Relaxed structures from a DFT study of an adlayer of RuCp on Al-terminated RuAl(100)

They can include metastable forms and reference structures, such as a clean host or a free molecule. Learned potentials proposed many of the starting structures, and made any amorphous part.

A slab (Al72C15H15Ru57), relaxed in rev-vdW-DF2 with the first 72 atoms held:
159
Lattice="12.6974 0 0 0 12.6974 0 0 0 27.5" pbc="T T F"
Al 0 0 6
Al 4.233 0 6
Al 8.465 0 6
Al 2.116 2.116 6
Al 6.349 2.116 6
Al 10.581 2.116 6
Al 0 4.233 6
Al 4.233 4.233 6
Al 8.465 4.233 6
Al 2.116 6.349 6
Al 6.349 6.349 6
Al 10.581 6.349 6
Al 0 8.465 6
Al 4.233 8.465 6
Al 8.465 8.465 6
Al 2.116 10.581 6
Al 6.349 10.581 6
Al 10.581 10.581 6
Ru 2.116 0 7.496
Ru 6.349 0 7.496
Ru 10.581 0 7.496
Ru 0 2.116 7.496
Ru 4.233 2.116 7.496
Ru 8.465 2.116 7.496
Ru 2.116 4.233 7.496
Ru 6.349 4.233 7.496
Ru 10.581 4.233 7.496
Ru 0 6.349 7.496
Ru 4.233 6.349 7.496
Ru 8.465 6.349 7.496
Ru 2.116 8.465 7.496
Ru 6.349 8.465 7.496
Ru 10.581 8.465 7.496
Ru 0 10.581 7.496
Ru 4.233 10.581 7.496
Ru 8.465 10.581 7.496
Al 0 0 8.993
Al 4.233 0 8.993
Al 8.465 0 8.993
Al 2.116 2.116 8.993
Al 6.349 2.116 8.993
Al 10.581 2.116 8.993
Al 0 4.233 8.993
Al 4.233 4.233 8.993
Al 8.465 4.233 8.993
Al 2.116 6.349 8.993
Al 6.349 6.349 8.993
Al 10.581 6.349 8.993
Al 0 8.465 8.993
Al 4.233 8.465 8.993
Al 8.465 8.465 8.993
Al 2.116 10.581 8.993
Al 6.349 10.581 8.993
Al 10.581 10.581 8.993
Ru 2.116 0 10.489
Ru 6.349 0 10.489
Ru 10.581 0 10.489
Ru 0 2.116 10.489
Ru 4.233 2.116 10.489
Ru 8.465 2.116 10.489
Ru 2.116 4.233 10.489
Ru 6.349 4.233 10.489
Ru 10.581 4.233 10.489
Ru 0 6.349 10.489
Ru 4.233 6.349 10.489
Ru 8.465 6.349 10.489
Ru 2.116 8.465 10.489
Ru 6.349 8.465 10.489
Ru 10.581 8.465 10.489
Ru 0 10.581 10.489
Ru 4.233 10.581 10.489
Ru 8.465 10.581 10.489
Al 4.245 0.004 11.964
Al 2.119 2.13 11.964
Al 6.35 2.117 11.973
Al 10.578 2.103 11.964
Al 0.013 4.236 11.964
Al 4.232 4.231 11.973
Al 8.451 4.23 11.964
Al 2.118 6.35 11.973
Al 6.345 6.336 11.964
Al 10.584 6.362 11.964
Al -0.001 8.463 11.973
Al 4.219 8.462 11.964
Al 8.478 8.468 11.964
Al 2.113 10.568 11.964
Al 6.352 10.595 11.964
Al 10.583 10.582 11.973
Al 8.464 12.696 11.973
Al 12.684 12.695 11.964
Ru 2.116 0 13.405
Ru 10.581 4.233 13.405
Ru 6.349 8.465 13.405
Ru 4.232 2.111 13.483
Ru 8.47 2.117 13.482
Ru 12.693 2.12 13.47
Ru -0.001 6.343 13.483
Ru 4.238 6.349 13.483
Ru 8.461 6.353 13.47
Ru 0.005 10.582 13.483
Ru 4.229 10.585 13.47
Ru 8.465 10.576 13.482
Ru 10.617 0.039 13.607
Ru 2.076 4.197 13.607
Ru 6.384 4.272 13.607
Ru 10.542 8.43 13.607
Ru 2.152 8.504 13.607
Ru 6.31 12.662 13.606
Al 6.351 2.119 14.769
Al 4.23 4.23 14.769
Al 2.119 6.351 14.769
Al 12.695 8.462 14.769
Al 10.584 10.583 14.769
Al 8.463 12.695 14.769
Al 4.16 0.001 14.937
Al 2.121 2.045 14.904
Al 10.58 2.19 14.937
Al 8.535 4.227 14.903
Al 12.623 4.233 14.94
Al 10.586 6.278 14.905
Al 6.348 6.422 14.938
Al 4.304 8.46 14.903
Al 8.393 8.466 14.938
Al 6.355 10.511 14.903
Al 2.116 10.655 14.938
Al 0.071 12.692 14.905
Ru 2.1 0.017 16.372
Ru 10.561 4.249 16.373
Ru 6.332 8.483 16.372
H 1.548 2.48 18.048
H 8.084 4.752 18.048
H 3.873 9.083 18.033
H 5.832 10.961 18.045
C 0.713 0.389 18.121
H 12.337 0.551 18.055
C 1.722 1.408 18.117
C 9.159 4.599 18.118
C 10.158 5.627 18.122
H 9.974 6.697 18.055
C 4.942 8.893 18.11
C 5.977 9.885 18.114
C 2.994 0.773 18.29
C 9.819 3.339 18.291
C 11.436 5.003 18.298
C 5.556 7.611 18.29
C 7.231 9.216 18.297
C 1.363 11.821 18.296
H 3.952 1.281 18.371
H 9.33 2.372 18.37
C 11.227 3.588 18.405
H 12.389 5.519 18.385
H 5.033 6.661 18.372
C 6.971 7.81 18.409
H 8.201 9.698 18.386
H 0.866 10.858 18.381
C 2.774 12.058 18.403
H 11.991 2.843 18.602
H 7.708 7.039 18.61
H 3.534 11.309 18.602

A slab (Al72C15H15Ru57), relaxed in rev-vdW-DF2 with the first 72 atoms held:
159
Lattice="12.6974 0 0 0 12.6974 0 0 0 27.5" pbc="T T F"
Al 0 0 6
Al 4.233 0 6
Al 8.465 0 6
Al 2.116 2.116 6
Al 6.349 2.116 6
Al 10.581 2.116 6
Al 0 4.233 6
Al 4.233 4.233 6
Al 8.465 4.233 6
Al 2.116 6.349 6
Al 6.349 6.349 6
Al 10.581 6.349 6
Al 0 8.465 6
Al 4.233 8.465 6
Al 8.465 8.465 6
Al 2.116 10.581 6
Al 6.349 10.581 6
Al 10.581 10.581 6
Ru 2.116 0 7.496
Ru 6.349 0 7.496
Ru 10.581 0 7.496
Ru 0 2.116 7.496
Ru 4.233 2.116 7.496
Ru 8.465 2.116 7.496
Ru 2.116 4.233 7.496
Ru 6.349 4.233 7.496
Ru 10.581 4.233 7.496
Ru 0 6.349 7.496
Ru 4.233 6.349 7.496
Ru 8.465 6.349 7.496
Ru 2.116 8.465 7.496
Ru 6.349 8.465 7.496
Ru 10.581 8.465 7.496
Ru 0 10.581 7.496
Ru 4.233 10.581 7.496
Ru 8.465 10.581 7.496
Al 0 0 8.993
Al 4.233 0 8.993
Al 8.465 0 8.993
Al 2.116 2.116 8.993
Al 6.349 2.116 8.993
Al 10.581 2.116 8.993
Al 0 4.233 8.993
Al 4.233 4.233 8.993
Al 8.465 4.233 8.993
Al 2.116 6.349 8.993
Al 6.349 6.349 8.993
Al 10.581 6.349 8.993
Al 0 8.465 8.993
Al 4.233 8.465 8.993
Al 8.465 8.465 8.993
Al 2.116 10.581 8.993
Al 6.349 10.581 8.993
Al 10.581 10.581 8.993
Ru 2.116 0 10.489
Ru 6.349 0 10.489
Ru 10.581 0 10.489
Ru 0 2.116 10.489
Ru 4.233 2.116 10.489
Ru 8.465 2.116 10.489
Ru 2.116 4.233 10.489
Ru 6.349 4.233 10.489
Ru 10.581 4.233 10.489
Ru 0 6.349 10.489
Ru 4.233 6.349 10.489
Ru 8.465 6.349 10.489
Ru 2.116 8.465 10.489
Ru 6.349 8.465 10.489
Ru 10.581 8.465 10.489
Ru 0 10.581 10.489
Ru 4.233 10.581 10.489
Ru 8.465 10.581 10.489
Al 4.235 0.013 11.964
Al 8.466 0 11.973
Al 2.129 2.119 11.964
Al 6.348 2.114 11.973
Al 10.568 2.114 11.964
Al 0.003 4.246 11.964
Al 4.234 4.233 11.973
Al 8.462 4.219 11.964
Al 2.115 6.347 11.973
Al 6.335 6.346 11.964
Al 10.594 6.352 11.965
Al 0.001 8.466 11.973
Al 4.229 8.452 11.964
Al 8.468 8.478 11.965
Al 2.103 10.579 11.964
Al 6.362 10.585 11.964
Al 10.58 10.579 11.973
Al 12.694 12.684 11.964
Ru 0 2.116 13.405
Ru 8.465 6.348 13.405
Ru 4.232 10.581 13.405
Ru 2.112 0.004 13.471
Ru 10.586 0 13.483
Ru 2.116 4.227 13.482
Ru 6.354 4.232 13.482
Ru 10.577 4.237 13.471
Ru 2.121 8.465 13.482
Ru 6.345 8.47 13.471
Ru 10.58 8.459 13.483
Ru 6.348 12.691 13.483
Ru 4.193 2.08 13.607
Ru 8.5 2.154 13.606
Ru 12.657 6.314 13.607
Ru 4.266 6.387 13.606
Ru 8.425 10.545 13.608
Ru 0.035 10.62 13.607
Al 8.467 0.001 14.77
Al 6.346 2.113 14.769
Al 4.235 4.234 14.769
Al 2.113 6.346 14.769
Al 0.002 8.467 14.769
Al 10.578 10.578 14.77
Al 12.696 0.074 14.94
Al 2.043 2.117 14.939
Al 10.653 2.11 14.903
Al 0.006 4.162 14.902
Al 8.464 4.303 14.936
Al 6.418 6.343 14.899
Al 10.505 6.35 14.943
Al 8.471 8.392 14.907
Al 4.232 8.537 14.939
Al 2.186 10.576 14.902
Al 6.274 10.582 14.94
Al 4.238 12.625 14.903
Ru 12.681 2.139 16.373
Ru 8.439 6.36 16.373
Ru 4.209 10.597 16.373
H 3.755 0.394 18.037
H 10.194 2.612 18.042
H 12.034 4.603 18.005
H 5.931 6.879 17.996
H 1.752 11.263 18.008
C 11.273 2.486 18.112
C 12.246 3.539 18.093
C 7.003 6.715 18.087
C 8.011 7.734 18.119
H 7.838 8.806 18.053
C 2.815 11.045 18.095
C 3.874 12.012 18.109
C 11.964 1.248 18.309
C 0.841 2.951 18.281
H 7.148 4.485 18.332
C 7.647 5.448 18.268
C 9.278 7.096 18.322
C 3.396 9.749 18.284
C 5.108 11.313 18.306
H 11.5 0.27 18.409
C 0.668 1.534 18.418
H 1.781 3.492 18.357
C 9.054 5.683 18.417
H 10.234 7.602 18.433
H 2.849 8.812 18.363
C 4.814 9.914 18.418
H 6.089 11.772 18.402
H 1.45 0.812 18.63
H 9.806 4.93 18.628
H 5.531 9.127 18.63

A slab (Al72C15H15Ru57), relaxed in rev-vdW-DF2 with the first 72 atoms held:
159
Lattice="12.6974 0 0 0 12.6974 0 0 0 27.5" pbc="T T F"
Al 0 0 6
Al 4.233 0 6
Al 8.465 0 6
Al 2.116 2.116 6
Al 6.349 2.116 6
Al 10.581 2.116 6
Al 0 4.233 6
Al 4.233 4.233 6
Al 8.465 4.233 6
Al 2.116 6.349 6
Al 6.349 6.349 6
Al 10.581 6.349 6
Al 0 8.465 6
Al 4.233 8.465 6
Al 8.465 8.465 6
Al 2.116 10.581 6
Al 6.349 10.581 6
Al 10.581 10.581 6
Ru 2.116 0 7.496
Ru 6.349 0 7.496
Ru 10.581 0 7.496
Ru 0 2.116 7.496
Ru 4.233 2.116 7.496
Ru 8.465 2.116 7.496
Ru 2.116 4.233 7.496
Ru 6.349 4.233 7.496
Ru 10.581 4.233 7.496
Ru 0 6.349 7.496
Ru 4.233 6.349 7.496
Ru 8.465 6.349 7.496
Ru 2.116 8.465 7.496
Ru 6.349 8.465 7.496
Ru 10.581 8.465 7.496
Ru 0 10.581 7.496
Ru 4.233 10.581 7.496
Ru 8.465 10.581 7.496
Al 0 0 8.993
Al 4.233 0 8.993
Al 8.465 0 8.993
Al 2.116 2.116 8.993
Al 6.349 2.116 8.993
Al 10.581 2.116 8.993
Al 0 4.233 8.993
Al 4.233 4.233 8.993
Al 8.465 4.233 8.993
Al 2.116 6.349 8.993
Al 6.349 6.349 8.993
Al 10.581 6.349 8.993
Al 0 8.465 8.993
Al 4.233 8.465 8.993
Al 8.465 8.465 8.993
Al 2.116 10.581 8.993
Al 6.349 10.581 8.993
Al 10.581 10.581 8.993
Ru 2.116 0 10.489
Ru 6.349 0 10.489
Ru 10.581 0 10.489
Ru 0 2.116 10.489
Ru 4.233 2.116 10.489
Ru 8.465 2.116 10.489
Ru 2.116 4.233 10.489
Ru 6.349 4.233 10.489
Ru 10.581 4.233 10.489
Ru 0 6.349 10.489
Ru 4.233 6.349 10.489
Ru 8.465 6.349 10.489
Ru 2.116 8.465 10.489
Ru 6.349 8.465 10.489
Ru 10.581 8.465 10.489
Ru 0 10.581 10.489
Ru 4.233 10.581 10.489
Ru 8.465 10.581 10.489
Al 4.246 0.003 11.964
Al 8.465 0.001 11.973
Al 2.12 2.129 11.964
Al 6.347 2.115 11.973
Al 10.578 2.103 11.964
Al 0.013 4.235 11.964
Al 4.233 4.234 11.973
Al 8.452 4.229 11.964
Al 2.114 6.348 11.973
Al 6.346 6.335 11.964
Al 10.585 6.362 11.964
Al 0 8.466 11.973
Al 4.219 8.462 11.964
Al 8.478 8.468 11.964
Al 2.114 10.568 11.964
Al 6.352 10.594 11.964
Al 10.579 10.58 11.973
Al 12.684 12.694 11.964
Ru 2.116 0 13.405
Ru 10.581 4.232 13.405
Ru 6.348 8.465 13.405
Ru 0.004 2.112 13.47
Ru 4.227 2.115 13.482
Ru 8.465 2.121 13.482
Ru 8.47 6.345 13.471
Ru 12.691 6.348 13.483
Ru 4.232 6.353 13.482
Ru 0 10.586 13.482
Ru 4.237 10.578 13.47
Ru 8.459 10.58 13.483
Ru 10.62 0.035 13.607
Ru 2.08 4.193 13.607
Ru 6.387 4.266 13.606
Ru 10.545 8.425 13.608
Ru 2.154 8.5 13.606
Ru 6.313 12.657 13.608
Al 8.467 0.002 14.77
Al 6.346 2.113 14.769
Al 4.234 4.235 14.769
Al 2.113 6.346 14.769
Al 0.001 8.467 14.769
Al 10.578 10.578 14.769
Al 0.073 -0.001 14.938
Al 4.161 0.006 14.905
Al 2.117 2.042 14.94
Al 10.575 2.186 14.902
Al 8.537 4.231 14.938
Al 12.625 4.238 14.904
Al 10.582 6.275 14.94
Al 6.343 6.418 14.899
Al 4.303 8.464 14.935
Al 8.392 8.471 14.907
Al 6.35 10.505 14.943
Al 2.111 10.652 14.902
Ru 10.597 4.211 16.373
Ru 6.359 8.438 16.373
Ru 2.133 12.678 16.373
H 11.188 1.74 18.02
H 0.375 3.69 18.041
H 6.888 5.936 18.001
H 2.644 10.192 18.029
H 4.591 12.08 18.037
C 11.001 2.809 18.101
C 11.997 3.84 18.112
C 6.718 7.007 18.089
H 8.804 7.854 18.06
C 7.731 8.021 18.123
C 2.492 11.266 18.106
C 3.521 12.265 18.11
C 2.899 0.844 18.299
C 9.722 3.428 18.286
C 11.334 5.095 18.303
H 4.486 7.14 18.329
C 5.447 7.644 18.266
C 7.086 9.285 18.322
C 1.234 11.926 18.29
C 1.484 0.635 18.413
H 3.415 1.796 18.389
H 8.77 2.908 18.366
C 9.927 4.841 18.414
H 11.82 6.063 18.396
C 5.673 9.053 18.413
H 7.586 10.243 18.432
H 0.267 11.437 18.373
H 0.741 1.399 18.621
H 9.16 5.581 18.622
H 4.916 9.802 18.621

A slab (Al72C15H15Ru57), relaxed in rev-vdW-DF2 with the first 72 atoms held:
159
Lattice="12.6974 0 0 0 12.6974 0 0 0 27.5" pbc="T T F"
Al 0 0 6
Al 4.233 0 6
Al 8.465 0 6
Al 2.116 2.116 6
Al 6.349 2.116 6
Al 10.581 2.116 6
Al 0 4.233 6
Al 4.233 4.233 6
Al 8.465 4.233 6
Al 2.116 6.349 6
Al 6.349 6.349 6
Al 10.581 6.349 6
Al 0 8.465 6
Al 4.233 8.465 6
Al 8.465 8.465 6
Al 2.116 10.581 6
Al 6.349 10.581 6
Al 10.581 10.581 6
Ru 2.116 0 7.496
Ru 6.349 0 7.496
Ru 10.581 0 7.496
Ru 0 2.116 7.496
Ru 4.233 2.116 7.496
Ru 8.465 2.116 7.496
Ru 2.116 4.233 7.496
Ru 6.349 4.233 7.496
Ru 10.581 4.233 7.496
Ru 0 6.349 7.496
Ru 4.233 6.349 7.496
Ru 8.465 6.349 7.496
Ru 2.116 8.465 7.496
Ru 6.349 8.465 7.496
Ru 10.581 8.465 7.496
Ru 0 10.581 7.496
Ru 4.233 10.581 7.496
Ru 8.465 10.581 7.496
Al 0 0 8.993
Al 4.233 0 8.993
Al 8.465 0 8.993
Al 2.116 2.116 8.993
Al 6.349 2.116 8.993
Al 10.581 2.116 8.993
Al 0 4.233 8.993
Al 4.233 4.233 8.993
Al 8.465 4.233 8.993
Al 2.116 6.349 8.993
Al 6.349 6.349 8.993
Al 10.581 6.349 8.993
Al 0 8.465 8.993
Al 4.233 8.465 8.993
Al 8.465 8.465 8.993
Al 2.116 10.581 8.993
Al 6.349 10.581 8.993
Al 10.581 10.581 8.993
Ru 2.116 0 10.489
Ru 6.349 0 10.489
Ru 10.581 0 10.489
Ru 0 2.116 10.489
Ru 4.233 2.116 10.489
Ru 8.465 2.116 10.489
Ru 2.116 4.233 10.489
Ru 6.349 4.233 10.489
Ru 10.581 4.233 10.489
Ru 0 6.349 10.489
Ru 4.233 6.349 10.489
Ru 8.465 6.349 10.489
Ru 2.116 8.465 10.489
Ru 6.349 8.465 10.489
Ru 10.581 8.465 10.489
Ru 0 10.581 10.489
Ru 4.233 10.581 10.489
Ru 8.465 10.581 10.489
Al 4.236 0.013 11.964
Al 8.463 0 11.973
Al 2.13 2.119 11.964
Al 6.349 2.118 11.973
Al 10.568 2.113 11.964
Al 0.003 4.246 11.964
Al 4.231 4.232 11.973
Al 8.462 4.219 11.964
Al 6.335 6.345 11.964
Al 2.117 6.35 11.973
Al 10.595 6.352 11.964
Al 4.229 8.452 11.964
Al 8.468 8.478 11.964
Al 12.696 8.464 11.973
Al 2.103 10.578 11.964
Al 6.362 10.584 11.964
Al 10.582 10.583 11.973
Al 12.694 12.684 11.964
Ru -0.001 2.117 13.405
Ru 8.464 6.349 13.405
Ru 4.232 10.582 13.405
Ru 6.343 0 13.483
Ru 10.581 0.005 13.483
Ru 2.111 4.232 13.483
Ru 6.349 4.238 13.483
Ru 10.584 4.229 13.47
Ru 2.116 8.47 13.483
Ru 6.352 8.462 13.47
Ru 10.576 8.465 13.482
Ru 2.119 12.694 13.47
Ru 4.197 2.078 13.607
Ru 8.503 2.152 13.607
Ru 12.662 6.31 13.607
Ru 4.271 6.384 13.607
Ru 8.429 10.543 13.607
Ru 0.039 10.617 13.607
Al 6.35 2.119 14.769
Al 4.229 4.231 14.769
Al 2.118 6.352 14.769
Al 12.694 8.463 14.769
Al 10.583 10.584 14.769
Al 8.462 12.696 14.769
Al 12.692 0.072 14.904
Al 2.044 2.122 14.905
Al 10.653 2.116 14.937
Al 0 4.16 14.938
Al 8.459 4.305 14.905
Al 6.421 6.349 14.938
Al 10.509 6.355 14.904
Al 8.465 8.393 14.937
Al 4.226 8.537 14.904
Al 2.188 10.581 14.937
Al 6.277 10.587 14.904
Al 4.233 12.625 14.938
Ru 0.014 2.101 16.373
Ru 8.481 6.335 16.373
Ru 4.247 10.566 16.373
H 10.944 5.79 18.048
C 0.381 0.709 18.119
H 2.47 1.55 18.056
C 1.397 1.721 18.122
H 9.021 3.876 18.056
C 8.855 4.949 18.122
C 9.872 5.961 18.117
H 4.801 8.108 18.052
C 4.627 9.18 18.12
H 6.71 10.036 18.054
C 5.636 10.199 18.12
H 0.547 12.334 18.051
C 11.811 1.354 18.29
C 0.757 2.991 18.296
C 7.589 5.595 18.297
C 9.233 7.231 18.289
C 3.355 9.816 18.293
C 4.988 11.464 18.293
H 10.849 0.855 18.371
C 12.043 2.765 18.403
H 1.261 3.95 18.382
H 6.627 5.096 18.383
C 7.821 7.007 18.403
H 9.738 8.191 18.37
H 2.397 9.31 18.375
C 3.577 11.229 18.403
H 5.485 12.427 18.377
H 11.289 3.521 18.599
H 7.069 7.764 18.6
H 2.819 11.98 18.599

A slab (Al72C20H20Ru58), relaxed in rev-vdW-DF2 with the first 72 atoms held:
170
Lattice="12.6974 0 0 0 12.6974 0 0 0 27.5" pbc="T T F"
Al 0 0 6
Al 4.233 0 6
Al 8.465 0 6
Al 2.116 2.116 6
Al 6.349 2.116 6
Al 10.581 2.116 6
Al 0 4.233 6
Al 4.233 4.233 6
Al 8.465 4.233 6
Al 2.116 6.349 6
Al 6.349 6.349 6
Al 10.581 6.349 6
Al 0 8.465 6
Al 4.233 8.465 6
Al 8.465 8.465 6
Al 2.116 10.581 6
Al 6.349 10.581 6
Al 10.581 10.581 6
Ru 2.116 0 7.496
Ru 6.349 0 7.496
Ru 10.581 0 7.496
Ru 0 2.116 7.496
Ru 4.233 2.116 7.496
Ru 8.465 2.116 7.496
Ru 2.116 4.233 7.496
Ru 6.349 4.233 7.496
Ru 10.581 4.233 7.496
Ru 0 6.349 7.496
Ru 4.233 6.349 7.496
Ru 8.465 6.349 7.496
Ru 2.116 8.465 7.496
Ru 6.349 8.465 7.496
Ru 10.581 8.465 7.496
Ru 0 10.581 7.496
Ru 4.233 10.581 7.496
Ru 8.465 10.581 7.496
Al 0 0 8.993
Al 4.233 0 8.993
Al 8.465 0 8.993
Al 2.116 2.116 8.993
Al 6.349 2.116 8.993
Al 10.581 2.116 8.993
Al 0 4.233 8.993
Al 4.233 4.233 8.993
Al 8.465 4.233 8.993
Al 2.116 6.349 8.993
Al 6.349 6.349 8.993
Al 10.581 6.349 8.993
Al 0 8.465 8.993
Al 4.233 8.465 8.993
Al 8.465 8.465 8.993
Al 2.116 10.581 8.993
Al 6.349 10.581 8.993
Al 10.581 10.581 8.993
Ru 2.116 0 10.489
Ru 6.349 0 10.489
Ru 10.581 0 10.489
Ru 0 2.116 10.489
Ru 4.233 2.116 10.489
Ru 8.465 2.116 10.489
Ru 2.116 4.233 10.489
Ru 6.349 4.233 10.489
Ru 10.581 4.233 10.489
Ru 0 6.349 10.489
Ru 4.233 6.349 10.489
Ru 8.465 6.349 10.489
Ru 2.116 8.465 10.489
Ru 6.349 8.465 10.489
Ru 10.581 8.465 10.489
Ru 0 10.581 10.489
Ru 4.233 10.581 10.489
Ru 8.465 10.581 10.489
Al 4.247 0.004 11.961
Al 8.466 0.004 11.972
Al 2.123 2.121 11.957
Al 6.353 2.119 11.972
Al 10.586 2.114 11.97
Al 0.01 4.235 11.962
Al 4.24 4.239 11.975
Al 8.462 4.238 11.971
Al 2.104 6.346 11.989
Al 6.335 6.336 11.981
Al 10.583 6.358 11.963
Al 4.22 8.453 11.961
Al 8.469 8.472 11.958
Al 12.694 8.451 11.988
Al 2.104 10.569 11.96
Al 6.353 10.596 11.961
Al 10.589 10.589 11.974
Al 12.685 12.683 11.98
Ru 10.601 4.252 13.443
Ru 6.34 8.47 13.407
Ru 2.122 12.689 13.408
Ru 0.021 2.129 13.478
Ru 4.238 2.111 13.482
Ru 8.475 2.126 13.491
Ru 12.673 6.325 13.465
Ru 4.194 6.356 13.515
Ru 8.476 6.371 13.481
Ru 0.009 10.54 13.516
Ru 4.226 10.578 13.456
Ru 8.462 10.584 13.483
Ru 10.618 0.039 13.604
Ru 2.093 4.189 13.554
Ru 6.388 4.272 13.607
Ru 10.535 8.441 13.554
Ru 2.144 8.496 13.563
Ru 6.311 12.663 13.602
Al 8.466 0.003 14.767
Al 6.354 2.12 14.769
Al 4.225 4.232 14.77
Al 10.582 10.573 14.77
Al 2.125 2.05 14.897
Al 10.624 2.213 14.871
Al 8.565 4.274 14.87
Al 2.025 6.334 14.873
Al 6.334 6.423 14.924
Al 12.679 8.374 14.869
Al 4.284 8.471 14.913
Al 8.395 8.472 14.909
Al 6.343 10.513 14.901
Al 2.124 10.641 14.925
Al 0.072 12.681 14.907
Al 4.162 12.689 14.921
Al 12.671 4.245 15
Al 10.592 6.321 14.999
Ru 2.115 0.032 16.37
Ru 6.348 8.483 16.366
Ru 10.54 4.185 16.479
Ru 0.013 6.369 16.484
H 8.454 2.065 17.082
H 2.823 7.34 17.222
H 0.87 9.224 17.188
C 0.754 8.196 17.538
C 9.136 2.773 17.55
C 1.795 7.193 17.56
H 7.838 4.593 17.818
H 10.98 1.528 17.895
C 8.809 4.115 17.938
C 10.473 2.487 17.981
C 1.387 1.204 18.133
C 2.824 1.2 18.142
H 0.752 2.084 18.052
H 3.466 2.076 18.087
H 8.6 9.438 18.131
C 6.4 9.896 18.142
H 6.383 10.982 18.098
C 7.574 9.077 18.162
C 1.304 6.068 18.302
C 7.162 7.711 18.302
C 12.329 7.679 18.268
C 5.259 9.038 18.263
H 4.223 9.362 18.317
C 0.944 12.546 18.295
C 3.261 12.543 18.31
H 7.826 6.856 18.391
C 5.728 7.686 18.366
C 2.101 11.712 18.404
H 4.292 12.211 18.406
H 12.609 12.212 18.376
H 1.86 5.161 18.525
H 5.109 6.806 18.519
H 11.397 8.206 18.46
C 10.983 3.661 18.609
C 9.955 4.668 18.582
H 2.097 10.64 18.585
C 12.678 6.378 18.739
H 10.013 5.666 19.005
H 11.966 3.746 19.061
H 12.07 5.763 19.388

A slab (Al72C20H20Ru58), relaxed in rev-vdW-DF2 with the first 72 atoms held:
170
Lattice="12.6974 0 0 0 12.6974 0 0 0 27.5" pbc="T T F"
Al 0 0 6
Al 4.233 0 6
Al 8.465 0 6
Al 2.116 2.116 6
Al 6.349 2.116 6
Al 10.581 2.116 6
Al 0 4.233 6
Al 4.233 4.233 6
Al 8.465 4.233 6
Al 2.116 6.349 6
Al 6.349 6.349 6
Al 10.581 6.349 6
Al 0 8.465 6
Al 4.233 8.465 6
Al 8.465 8.465 6
Al 2.116 10.581 6
Al 6.349 10.581 6
Al 10.581 10.581 6
Ru 2.116 0 7.496
Ru 6.349 0 7.496
Ru 10.581 0 7.496
Ru 0 2.116 7.496
Ru 4.233 2.116 7.496
Ru 8.465 2.116 7.496
Ru 2.116 4.233 7.496
Ru 6.349 4.233 7.496
Ru 10.581 4.233 7.496
Ru 0 6.349 7.496
Ru 4.233 6.349 7.496
Ru 8.465 6.349 7.496
Ru 2.116 8.465 7.496
Ru 6.349 8.465 7.496
Ru 10.581 8.465 7.496
Ru 0 10.581 7.496
Ru 4.233 10.581 7.496
Ru 8.465 10.581 7.496
Al 0 0 8.993
Al 4.233 0 8.993
Al 8.465 0 8.993
Al 2.116 2.116 8.993
Al 6.349 2.116 8.993
Al 10.581 2.116 8.993
Al 0 4.233 8.993
Al 4.233 4.233 8.993
Al 8.465 4.233 8.993
Al 2.116 6.349 8.993
Al 6.349 6.349 8.993
Al 10.581 6.349 8.993
Al 0 8.465 8.993
Al 4.233 8.465 8.993
Al 8.465 8.465 8.993
Al 2.116 10.581 8.993
Al 6.349 10.581 8.993
Al 10.581 10.581 8.993
Ru 2.116 0 10.489
Ru 6.349 0 10.489
Ru 10.581 0 10.489
Ru 0 2.116 10.489
Ru 4.233 2.116 10.489
Ru 8.465 2.116 10.489
Ru 2.116 4.233 10.489
Ru 6.349 4.233 10.489
Ru 10.581 4.233 10.489
Ru 0 6.349 10.489
Ru 4.233 6.349 10.489
Ru 8.465 6.349 10.489
Ru 2.116 8.465 10.489
Ru 6.349 8.465 10.489
Ru 10.581 8.465 10.489
Ru 0 10.581 10.489
Ru 4.233 10.581 10.489
Ru 8.465 10.581 10.489
Al 12.689 -0.001 11.962
Al 2.11 2.118 11.972
Al 6.345 2.114 11.971
Al 10.576 2.113 11.958
Al 0.014 4.247 11.982
Al 4.23 4.229 11.972
Al 8.452 4.228 11.961
Al 2.109 6.339 11.975
Al 6.345 6.334 11.961
Al 10.594 6.36 11.96
Al 0.003 8.479 11.989
Al 4.227 8.457 11.958
Al 8.477 8.477 11.961
Al 2.113 10.57 11.963
Al 6.362 10.593 11.979
Al 10.593 10.584 11.987
Al 4.235 12.693 11.969
Al 8.459 12.691 11.974
Ru 10.577 4.242 13.409
Ru 6.356 8.459 13.407
Ru 2.098 12.675 13.444
Ru 4.221 2.109 13.491
Ru 8.464 2.12 13.482
Ru 12.678 2.104 13.483
Ru 4.237 6.342 13.483
Ru 8.471 6.352 13.455
Ru 12.689 6.39 13.517
Ru 0.022 10.607 13.465
Ru 4.22 10.558 13.477
Ru 8.501 10.573 13.514
Ru 10.606 0.047 13.553
Ru 2.08 4.191 13.608
Ru 6.385 4.268 13.601
Ru 10.553 8.434 13.563
Ru 2.159 8.486 13.555
Ru 6.312 12.657 13.603
Al 8.473 -0.001 14.769
Al 6.348 2.113 14.761
Al 4.232 4.224 14.773
Al 2.116 6.354 14.771
Al 2.076 2.011 14.884
Al 10.574 2.187 14.905
Al 8.536 4.237 14.911
Al 12.628 4.246 14.915
Al 10.575 6.299 14.923
Al 6.358 6.415 14.908
Al 4.299 8.457 14.901
Al 8.405 8.458 14.917
Al 0.015 8.562 14.882
Al 6.364 10.504 14.918
Al 10.665 10.598 14.86
Al 4.14 12.656 14.86
Al 2.096 10.598 14.999
Al 0.034 12.694 15
Ru 10.581 4.232 16.366
Ru 6.323 8.441 16.369
Ru 2.188 0.01 16.479
Ru 12.653 10.591 16.484
H 4.534 1.844 17.086
H 9.784 9.711 17.124
H 11.702 7.8 17.296
C 3.751 1.244 17.547
C 10.799 9.862 17.499
C 11.817 8.841 17.603
H 2.1 2.75 17.819
C 2.456 1.727 17.931
H 4.767 11.962 17.886
H 4.37 6.903 18.031
C 3.879 12.582 17.983
H 9.941 1.864 18.141
C 5.222 7.575 18.112
C 10.207 2.919 18.17
C 11.536 3.452 18.238
H 8.202 3.93 18.229
C 9.287 4.014 18.216
H 6.97 6.162 18.246
C 6.596 7.182 18.225
C 5.161 9.007 18.201
H 4.255 9.608 18.186
C 11.267 11.023 18.201
H 12.452 2.869 18.262
C 11.435 4.881 18.33
C 10.043 5.227 18.312
H 10.717 11.951 18.333
H 12.265 5.574 18.449
H 9.631 6.228 18.406
C 7.383 8.367 18.38
C 0.207 9.385 18.364
C 6.501 9.494 18.365
H 8.457 8.406 18.539
H 6.797 10.531 18.506
C 1.772 0.655 18.579
H 1.114 8.855 18.645
C 2.654 12.215 18.611
C 12.555 10.721 18.733
H 0.774 0.715 19.004
H 2.455 11.25 19.066
H 0.433 11.372 19.376
